Relaxed structures from a DFT study of the aqueous cleavage of the Si-N bond of Si(NH2)2(OH)-N(SiH3)2 (a cluster model of silicon nitride) by H3PO4; 3 further explicit waters

They can include metastable forms and fragments. Learned potentials proposed many of the starting structures.

The reactants' complex (20 H, 3 N, 8 O, 1 P and 3 Si atoms, singlet), relaxed in B3LYP-D4 in a continuum of water:
35
pbc="F F F"
N 1.106 0.889 0.341
Si 0.786 -0.786 0.33
N -0.928 -0.897 -0.29
O 0.744 -1.552 1.759
N 1.812 -1.663 -0.71
Si 2.2 -1.134 -2.337
Si 2.564 -3.146 -0.14
O -2.117 3.099 0.374
P -2.149 2.072 1.593
O -2.621 0.72 1.127
O -3.243 2.75 2.558
O -0.847 2.1 2.35
O -0.481 2.354 -1.54
O -1.497 0.146 -2.928
O -0.148 -0.08 3.753
H 2.088 1.167 0.306
H 0.62 1.434 1.065
H -1.052 -0.594 -1.277
H -1.283 -1.859 -0.23
H 0.431 -1.038 2.566
H 1.408 0.079 -2.632
H 1.865 -2.197 -3.315
H 3.646 -0.826 -2.454
H 1.549 -4.156 0.241
H 3.363 -3.66 -1.28
H 3.465 -2.897 1.008
H -1.521 2.811 -0.392
H -1.591 -0.292 0.276
H -4.15 2.719 2.209
H 0.176 1.859 -0.992
H -0.885 1.659 -2.105
H -2.433 0.105 -3.179
H -1.007 -0.13 -3.719
H 0.547 0.183 4.375
H -0.419 0.759 3.287

The products' complex (20 H, 3 N, 8 O, 1 P and 3 Si atoms, singlet), relaxed in B3LYP-D4 in a continuum of water:
35
pbc="F F F"
N 0.469 1.843 -2.612
Si 0.949 0.648 -1.545
N 1.942 -0.609 -2.443
O 1.927 1.204 -0.397
N -1.614 0.843 1.981
Si -2.204 0.66 3.608
Si -1.991 2.168 0.916
O -0.321 -0.216 -1.005
P -0.751 -1.743 -0.639
O -1.595 -1.669 0.591
O -1.325 -2.359 -1.879
O 0.646 -2.452 -0.352
O 0.076 -1.843 -4.131
O 1.721 -1.89 1.968
O 1.205 0.794 2.104
H -0.179 1.681 -3.379
H 0.945 2.739 -2.675
H 1.363 -1.081 -3.187
H 2.769 -0.205 -2.901
H 1.688 1.099 0.571
H -1.928 1.91 4.356
H -1.491 -0.476 4.241
H -3.666 0.391 3.68
H -2.595 3.251 1.732
H -0.769 2.696 0.263
H -2.947 1.76 -0.144
H 1.059 -2.241 0.546
H 2.272 -1.357 -1.819
H 0.365 -2.668 -4.548
H -1.571 -0.067 1.478
H -0.491 -2.12 -3.363
H 2.681 -2.025 1.95
H 1.597 -0.918 2.096
H 0.213 0.877 2.14
H 1.553 1.372 2.8

An intermediate (20 H, 3 N, 8 O, 1 P and 3 Si atoms, singlet), relaxed in B3LYP-D4 in a continuum of water:
35
pbc="F F F"
N 0.383 -1.165 -1.52
Si -0.383 -0.517 0.192
N -1.011 0.316 1.84
O -1.303 0.582 -0.606
N -1.082 -2.072 0.558
Si -0.128 -3.23 1.442
Si -2.705 -2.393 0.019
O 1.163 -0.37 0.775
P 2.589 0.336 0.595
O 2.58 0.831 -0.931
O 2.622 1.527 1.517
O 3.649 -0.705 0.734
O 1.071 3.009 -1.323
O -0.549 1.547 -2.997
O 0.362 2.937 1.31
H 1.004 -0.472 -1.952
H 0.952 -2.004 -1.377
H -2.032 0.333 1.914
H -0.689 1.296 1.867
H -1.116 0.826 -1.548
H -0.929 -4.461 1.633
H 1.115 -3.569 0.704
H 0.267 -2.696 2.771
H -2.809 -2.267 -1.458
H -3.667 -1.432 0.617
H -3.083 -3.768 0.417
H -1.228 2.077 -3.442
H 1.231 2.481 1.493
H -0.329 -1.41 -2.215
H -0.656 -0.144 2.682
H 1.537 3.83 -1.545
H 2.067 1.675 -1.093
H 0.016 2.197 -2.516
H 0.726 3.129 -0.4
H 0.365 3.744 1.845

An intermediate (20 H, 3 N, 8 O, 1 P and 3 Si atoms, singlet), relaxed in B3LYP-D4 in a continuum of water:
35
pbc="F F F"
N 0.998 0.736 2.946
Si 0.183 0.479 1.133
N -0.306 -1.119 1.616
O -0.719 1.816 1.532
N 1.705 0.754 0.314
Si 1.708 1.735 -1.128
Si 3.188 -0.051 0.719
O -0.671 0.243 -0.486
P -2.053 0.65 -1.075
O -1.913 0.756 -2.628
O -3.034 -0.569 -0.856
O -2.55 1.933 -0.498
O -3.108 -1.217 1.679
O -1.076 -1.336 -3.882
O 0.584 -1.923 -1.827
H 1.463 1.646 3.009
H 1.676 0.031 3.251
H 0.14 -1.562 2.417
H -0.403 -1.806 0.871
H -1.413 2.068 0.882
H 0.702 2.816 -1.035
H 1.477 0.963 -2.374
H 3.058 2.351 -1.241
H 4.097 0.801 1.531
H 2.892 -1.275 1.503
H 3.908 -0.426 -0.524
H -3.138 -0.831 0.12
H -0.566 -1.101 -4.673
H 0.262 0.744 3.66
H -2.125 -1.148 1.832
H -3.504 -0.514 2.218
H -1.592 -0.07 -3.14
H 0.345 -2.721 -1.332
H 0.2 -1.183 -1.31
H -0.412 -1.671 -3.226

An intermediate (20 H, 3 N, 8 O, 1 P and 3 Si atoms, singlet), relaxed in B3LYP-D4 in a continuum of water:
35
pbc="F F F"
N -0.238 -3.058 -0.781
Si 0.532 -1.265 -0.598
N 1.99 -1.93 -0.038
O 0.228 -0.884 -2.172
N 1.253 0.623 -0.356
Si 2.034 0.988 1.221
Si 2.117 1.232 -1.815
O -2.515 0.102 1.869
P -1.964 0.082 0.383
O -1.433 1.437 -0.032
O -0.705 -0.903 0.477
O -3.024 -0.532 -0.483
O -0.873 3.441 1.667
O -2.303 -1.374 -2.94
O -1.189 1.563 3.602
H 0.264 -3.643 -1.457
H -0.257 -3.574 0.105
H 2.147 -2.933 0.014
H 2.865 -1.425 0.056
H -0.649 -1.139 -2.563
H 2.015 2.453 1.419
H 3.429 0.506 1.135
H 1.293 0.303 2.296
H 3.044 2.292 -1.343
H 1.14 1.813 -2.752
H 2.908 0.138 -2.408
H 0.334 1.127 -0.333
H -0.997 2.332 3.005
H -1.21 -3.008 -1.103
H -2.556 -2.304 -3.042
H -1.608 4.072 1.662
H -2.666 -1.095 -2.057
H -0.322 1.191 3.828
H -1.115 2.75 0.996
H -1.968 0.624 2.538
